Relaxed structures: I41/amd ZrSiO4(110) on P-31m BaSb2O6(11-20)

2 cells of ZrSiO4(110) on 1 of BaSb2O6(11-20), with [001] along [0001]; the film is strained by −1.5% and −3.9% in the plane and +3.2% along its normal. The learned potential PET-MAD placed the film on the substrate, for up to three pairs of terminations. DFT then relaxed up to 6 Å on each side of the interface, with the rest of the substrate held and the rest of the film rigid, and the same atoms of each slab alone.

The interface (7 Ba, 106 O, 14 Sb, 16 Si and 16 Zr atoms), relaxed in r2SCAN+rVV10:
159
Lattice="5.7583 0 0 0 9.2031 0 0 0 51.2" pbc="T T F"
O 3.975 1.765 6.706
O 3.968 7.436 6.703
O 4.524 4.601 7.523
Ba 5.619 9.2 7.732
Sb 3.295 3.063 7.832
Sb 3.294 6.137 7.832
O 2.006 4.6 7.904
O 1.864 1.932 8.77
O 1.864 7.271 8.769
O 4.148 2.797 9.579
O 4.148 6.406 9.576
O 3.994 0 9.825
Ba 0.183 4.601 10.251
Sb 2.878 1.539 10.461
Sb 2.878 7.663 10.46
O 1.72 -0.001 10.998
O 1.754 2.828 11.485
O 1.754 6.376 11.484
O 4 1.768 12.105
O 4 7.435 12.105
O 4 4.602 12.511
Ba 0 0 13.126
Sb 2.879 3.068 13.126
Sb 2.879 6.135 13.126
O 1.758 4.602 13.74
O 1.758 1.768 14.147
O 1.758 7.435 14.147
O 4 2.833 14.761
O 4 6.37 14.761
O 4 0 15.168
Sb 2.879 1.534 15.782
Ba 0 4.602 15.782
Sb 2.879 7.669 15.782
O 1.758 0 16.397
O 1.758 2.833 16.803
O 1.758 6.37 16.803
O 4 1.768 17.418
O 4 7.435 17.418
O 4 4.602 17.824
Ba 0 0 18.439
Sb 2.879 3.068 18.439
Sb 2.879 6.135 18.439
O 1.758 4.602 19.054
O 1.779 1.741 19.432
O 1.789 7.459 19.442
O 3.983 2.836 20.09
O 4.001 6.368 20.085
O 4.048 0.003 20.567
Sb 2.868 1.525 21.082
Sb 2.879 7.659 21.101
Ba 5.722 4.597 21.177
O 1.749 9.192 21.654
O 1.626 2.703 22.093
O 1.681 6.407 22.077
O 3.934 1.844 22.76
O 3.885 7.428 22.796
O 3.814 4.555 23.068
Ba 5.741 0.153 23.564
Sb 2.702 3.077 23.723
Sb 2.727 6.082 23.739
O 1.471 4.565 24.166
O 1.943 1.687 24.822
O 1.575 7.295 24.767
O 3.892 6.276 25.268
O 5.38 2.026 25.666
O 3.223 3.594 25.763
O 5.716 8.555 26.092
Si 1.227 7.576 26.328
Zr 1.396 2.617 26.617
Si 4.311 2.743 26.607
Zr 4.319 7.294 26.825
O 2.459 8.204 27.19
O 0.523 6.416 27.273
O 3.312 1.809 27.499
O 5.344 3.603 27.525
O 0.999 1.218 28.137
O 1.878 4.123 28.166
O 3.973 5.859 28.253
O 4.616 8.682 28.431
Zr 0.055 5.019 29.019
Zr 2.862 0.436 29.064
Si 5.733 0.415 29.093
Si 2.899 4.978 29.067
O 4.742 1.336 29.949
O 1.864 5.889 29.9
O 1.057 8.765 29.92
O 3.936 4.142 29.956
O 2.474 1.857 30.58
O 0.434 3.601 30.587
O 5.37 6.477 30.577
O 3.27 8.206 30.635
Si 1.452 2.725 31.47
Zr 4.332 2.726 31.467
Zr 1.452 7.327 31.467
Si 4.331 7.327 31.47
O 0.415 1.87 32.353
O 2.488 3.582 32.352
O 3.294 6.472 32.353
O 5.367 8.183 32.352
O 3.928 1.28 32.993
O 4.734 4.171 32.992
O 1.049 5.882 32.993
O 1.855 8.773 32.992
Zr 0.014 0.426 33.879
Si 2.892 0.424 33.876
Si 0.013 5.025 33.876
Zr 2.893 5.028 33.879
O 1.857 1.274 34.764
O 1.048 4.174 34.764
O 4.737 5.876 34.764
O 3.927 8.776 34.764
O 5.366 1.874 35.401
O 3.296 3.574 35.4
O 2.487 6.475 35.401
O 0.417 8.175 35.4
Zr 1.452 2.726 36.286
Si 4.331 2.725 36.288
Si 1.452 7.327 36.288
Zr 4.332 7.327 36.286
O 3.294 1.87 37.172
O 5.367 3.582 37.171
O 0.415 6.472 37.172
O 2.488 8.183 37.171
O 1.049 1.28 37.812
O 1.855 4.171 37.811
O 3.928 5.882 37.812
O 4.734 8.773 37.811
Si 0.013 0.424 38.695
Zr 2.893 0.426 38.697
Zr 0.014 5.028 38.697
Si 2.892 5.025 38.695
O 4.739 1.28 39.581
O 3.926 4.169 39.58
O 1.86 5.881 39.581
O 1.046 8.77 39.58
O 2.492 1.867 40.218
O 0.413 3.584 40.217
O 5.371 6.468 40.218
O 3.292 8.185 40.217
Si 1.453 2.727 41.08
Zr 4.333 2.727 41.12
Zr 1.453 7.329 41.12
Si 4.333 7.328 41.08
O 0.423 1.836 41.943
O 2.483 3.621 41.939
O 3.302 6.438 41.943
O 5.362 8.223 41.939
O 3.838 1.394 42.715
O 4.827 4.062 42.712
O 0.959 5.995 42.715
O 1.948 8.663 42.712
Zr 0.016 0.426 43.403
Zr 2.895 5.028 43.403
Si 2.894 0.426 43.677
Si 0.014 5.028 43.677
O 1.627 1.056 44.485
O 1.283 4.394 44.48
O 4.506 5.658 44.485
O 4.162 8.995 44.48

The strained slab of I41/amd ZrSiO4(110) alone (64 O, 16 Si and 16 Zr atoms), relaxed in r2SCAN+rVV10:
96
Lattice="5.7583 0 0 0 9.2031 0 0 0 32" pbc="T T F"
O 5.588 2.072 6.614
O 3.06 3.369 6.61
O 2.709 6.674 6.614
O 0.181 7.97 6.61
Si 4.324 2.723 7.41
Si 1.445 7.324 7.41
Zr 1.445 2.723 7.672
Zr 4.324 7.325 7.672
O 3.375 1.762 8.37
O 5.273 3.689 8.365
O 0.496 6.363 8.37
O 2.394 8.291 8.365
O 1.04 1.314 9.144
O 1.85 4.136 9.142
O 3.919 5.915 9.145
O 4.729 8.737 9.142
Si 0.005 0.422 10
Zr 2.885 0.422 9.964
Zr 0.006 5.024 9.964
Si 2.885 5.024 10
O 4.726 1.281 10.865
O 3.923 4.163 10.862
O 1.847 5.883 10.865
O 1.044 8.764 10.862
O 2.479 1.864 11.505
O 0.411 3.58 11.502
O 5.358 6.466 11.505
O 3.291 8.181 11.502
Si 1.445 2.723 12.388
Zr 4.324 2.723 12.384
Zr 1.445 7.325 12.384
Si 4.324 7.324 12.388
O 0.408 1.868 13.271
O 2.481 3.579 13.27
O 3.287 6.469 13.271
O 5.36 8.181 13.27
O 3.921 1.278 13.911
O 4.727 4.169 13.91
O 1.042 5.879 13.911
O 1.848 8.77 13.91
Zr 0.007 0.424 14.797
Si 2.885 0.421 14.794
Si 0.006 5.023 14.794
Zr 2.886 5.026 14.797
O 1.85 1.272 15.682
O 1.04 4.172 15.681
O 4.729 5.873 15.682
O 3.92 8.773 15.681
O 5.359 1.871 16.318
O 3.289 3.572 16.317
O 2.48 6.473 16.318
O 0.41 8.173 16.317
Zr 1.445 2.723 17.203
Si 4.324 2.723 17.206
Si 1.445 7.324 17.206
Zr 4.324 7.325 17.203
O 3.287 1.868 18.089
O 5.36 3.579 18.088
O 0.408 6.469 18.089
O 2.481 8.181 18.088
O 1.042 1.278 18.73
O 1.848 4.169 18.729
O 3.921 5.879 18.73
O 4.727 8.77 18.729
Si 0.006 0.421 19.612
Zr 2.886 0.424 19.615
Zr 0.007 5.026 19.615
Si 2.885 5.023 19.612
O 4.732 1.277 20.499
O 3.918 4.166 20.497
O 1.852 5.879 20.499
O 1.039 8.768 20.497
O 2.485 1.864 21.135
O 0.406 3.581 21.134
O 5.364 6.466 21.135
O 3.285 8.183 21.134
Si 1.446 2.724 21.998
Zr 4.325 2.725 22.038
Zr 1.446 7.326 22.038
Si 4.325 7.326 21.998
O 0.416 1.834 22.86
O 2.476 3.619 22.857
O 3.295 6.435 22.86
O 5.355 8.22 22.857
O 3.831 1.391 23.633
O 4.82 4.059 23.63
O 0.952 5.993 23.633
O 1.941 8.661 23.63
Zr 0.009 0.424 24.32
Zr 2.888 5.025 24.32
Si 2.886 0.424 24.595
Si 0.007 5.026 24.595
O 1.62 1.054 25.403
O 1.276 4.391 25.398
O 4.499 5.655 25.403
O 4.155 8.993 25.398
